Relaxed structures from a DFT study of OCCHCO adsorbed on Co(0001)

They can include metastable forms and reference structures, such as a clean host or a free molecule. Learned potentials proposed many of the starting structures, and made any amorphous part.

A slab (C3Co64HO2, net moment 102.7 μB), relaxed in rev-vdW-DF2 with the first 32 atoms held:
70
Lattice="9.913 0 0 -4.9565 8.5849 0 0 0 22.5" pbc="T T F"
Co 0 1.431 6
Co 2.478 1.431 6
Co 4.957 1.431 6
Co 7.435 1.431 6
Co -1.239 3.577 6
Co 1.239 3.577 6
Co 3.717 3.577 6
Co 6.196 3.577 6
Co -2.478 5.723 6
Co 0 5.723 6
Co 2.478 5.723 6
Co 4.957 5.723 6
Co -3.717 7.87 6
Co -1.239 7.87 6
Co 1.239 7.87 6
Co 3.717 7.87 6
Co 1.239 0.715 8.001
Co 3.717 0.715 8.001
Co 6.196 0.715 8.001
Co 8.674 0.715 8.001
Co 0 2.862 8.001
Co 2.478 2.862 8.001
Co 4.957 2.862 8.001
Co 7.435 2.862 8.001
Co -1.239 5.008 8.001
Co 1.239 5.008 8.001
Co 3.717 5.008 8.001
Co 6.196 5.008 8.001
Co -2.478 7.154 8.001
Co 0 7.154 8.001
Co 2.478 7.154 8.001
Co 4.957 7.154 8.001
Co -0.004 1.42 10.038
Co 2.481 1.426 10.031
Co 4.959 1.434 10.03
Co -1.243 3.566 10.038
Co 1.24 3.573 10.03
Co 3.723 3.575 10.049
Co 6.206 3.566 10.039
Co -2.468 5.722 10.026
Co 0.007 5.719 10.027
Co 2.487 5.713 10.028
Co 4.959 5.726 10.04
Co -3.721 7.86 10.036
Co -1.234 7.869 10.027
Co 1.253 7.871 10.008
Co 7.442 1.427 10.07
Co 3.725 7.866 10.07
Co 6.218 5.016 11.94
Co 1.257 0.714 11.961
Co 3.722 0.707 11.967
Co 6.163 0.679 12.014
Co 0.013 2.868 11.96
Co 2.467 2.854 11.976
Co 4.941 2.861 11.981
Co 7.412 2.911 12.047
Co -1.224 5.017 11.964
Co 1.236 5.012 11.965
Co 3.713 4.993 11.983
Co 2.431 7.139 12.011
Co 4.995 7.107 12.047
Co -2.456 7.154 11.963
Co 0.01 7.157 11.966
Co 8.703 0.729 12.058
C 7.183 1.268 13.534
C 3.436 7.745 13.529
O 6.959 2.482 13.926
O 4.369 6.93 13.915
C 8.126 0.405 14.164
H 8.684 0.725 15.053

A slab (C3Co64HO2, net moment 102.7 μB), relaxed in rev-vdW-DF2 with the first 32 atoms held:
70
Lattice="9.913 0 0 -4.9565 8.5849 0 0 0 22.5" pbc="T T F"
Co 0 1.431 6
Co 2.478 1.431 6
Co 4.957 1.431 6
Co 7.435 1.431 6
Co -1.239 3.577 6
Co 1.239 3.577 6
Co 3.717 3.577 6
Co 6.196 3.577 6
Co -2.478 5.723 6
Co 0 5.723 6
Co 2.478 5.723 6
Co 4.957 5.723 6
Co -3.717 7.87 6
Co -1.239 7.87 6
Co 1.239 7.87 6
Co 3.717 7.87 6
Co 1.239 0.715 8.001
Co 3.717 0.715 8.001
Co 6.196 0.715 8.001
Co 8.674 0.715 8.001
Co 0 2.862 8.001
Co 2.478 2.862 8.001
Co 4.957 2.862 8.001
Co 7.435 2.862 8.001
Co -1.239 5.008 8.001
Co 1.239 5.008 8.001
Co 3.717 5.008 8.001
Co 6.196 5.008 8.001
Co -2.478 7.154 8.001
Co 0 7.154 8.001
Co 2.478 7.154 8.001
Co 4.957 7.154 8.001
Co 0.005 1.429 10.049
Co 2.488 1.421 10.039
Co 4.953 1.42 10.037
Co 7.436 1.427 10.03
Co -1.23 3.568 10.029
Co 1.241 3.581 10.04
Co 3.728 3.576 10.026
Co 6.202 3.574 10.028
Co -2.464 5.725 10.008
Co 2.474 5.714 10.036
Co 4.962 5.723 10.027
Co -3.715 7.874 10.03
Co 1.235 7.86 10.038
Co 3.72 7.865 10.031
Co 0.007 5.721 10.07
Co -1.232 7.867 10.069
Co 2.499 2.872 11.94
Co 1.224 0.716 11.982
Co 6.209 0.724 11.96
Co 8.663 0.709 11.976
Co 3.695 0.768 12.044
Co -0.005 2.847 11.981
Co 4.972 2.873 11.964
Co 7.433 2.868 11.966
Co -1.284 4.996 12.014
Co 1.277 4.963 12.049
Co 3.74 5.009 11.963
Co 6.206 5.013 11.966
Co -2.511 7.12 12.013
Co 4.961 7.147 11.968
Co 2.496 7.155 11.961
Co 0.028 7.172 12.057
C -0.279 5.612 13.53
C -1.496 7.715 13.531
O 3.231 0.344 13.922
O 0.657 4.802 13.918
C -0.548 6.858 14.162
H 0.01 7.182 15.049

A slab (C3Co64HO2, net moment 102.2 μB), relaxed in rev-vdW-DF2 with the first 32 atoms held:
70
Lattice="9.913 0 0 -4.9565 8.5849 0 0 0 22.5" pbc="T T F"
Co 0 1.431 6
Co 2.478 1.431 6
Co 4.957 1.431 6
Co 7.435 1.431 6
Co -1.239 3.577 6
Co 1.239 3.577 6
Co 3.717 3.577 6
Co 6.196 3.577 6
Co -2.478 5.723 6
Co 0 5.723 6
Co 2.478 5.723 6
Co 4.957 5.723 6
Co -3.717 7.87 6
Co -1.239 7.87 6
Co 1.239 7.87 6
Co 3.717 7.87 6
Co 1.239 0.715 8.001
Co 3.717 0.715 8.001
Co 6.196 0.715 8.001
Co 8.674 0.715 8.001
Co 0 2.862 8.001
Co 2.478 2.862 8.001
Co 4.957 2.862 8.001
Co 7.435 2.862 8.001
Co -1.239 5.008 8.001
Co 1.239 5.008 8.001
Co 3.717 5.008 8.001
Co 6.196 5.008 8.001
Co -2.478 7.154 8.001
Co 0 7.154 8.001
Co 2.478 7.154 8.001
Co 4.957 7.154 8.001
Co 0.007 1.423 10.023
Co 2.478 1.419 10.039
Co 4.962 1.421 10.03
Co 7.447 1.421 10.04
Co -1.235 3.575 10.029
Co 1.247 3.576 10.031
Co 3.718 3.564 10.028
Co 6.204 3.565 10.029
Co -2.474 5.732 10.044
Co 0.008 5.717 10.031
Co 2.49 5.735 10.044
Co 4.965 5.705 10.016
Co -3.708 7.868 10.044
Co -1.241 7.856 10.05
Co 3.724 7.872 10.043
Co 1.257 7.857 10.051
Co 3.734 0.726 11.961
Co 6.187 0.729 11.959
Co 1.228 0.772 12.031
Co 8.686 0.782 12.042
Co 0.002 2.885 11.968
Co 2.477 2.858 11.966
Co 4.961 2.856 11.972
Co 7.442 2.862 11.967
Co -1.23 4.999 11.961
Co 1.247 5.001 11.963
Co 3.727 4.97 11.957
Co 6.198 4.97 11.959
Co 4.962 7.044 12.001
Co 0.007 7.147 11.959
Co -2.464 7.143 12.062
Co 2.486 7.141 12.069
C -3.796 7.959 13.403
C 3.715 8.033 13.428
C -0.009 0.201 13.776
O -2.83 7.523 14.09
O 2.801 7.547 14.138
H 0.011 0.738 14.736
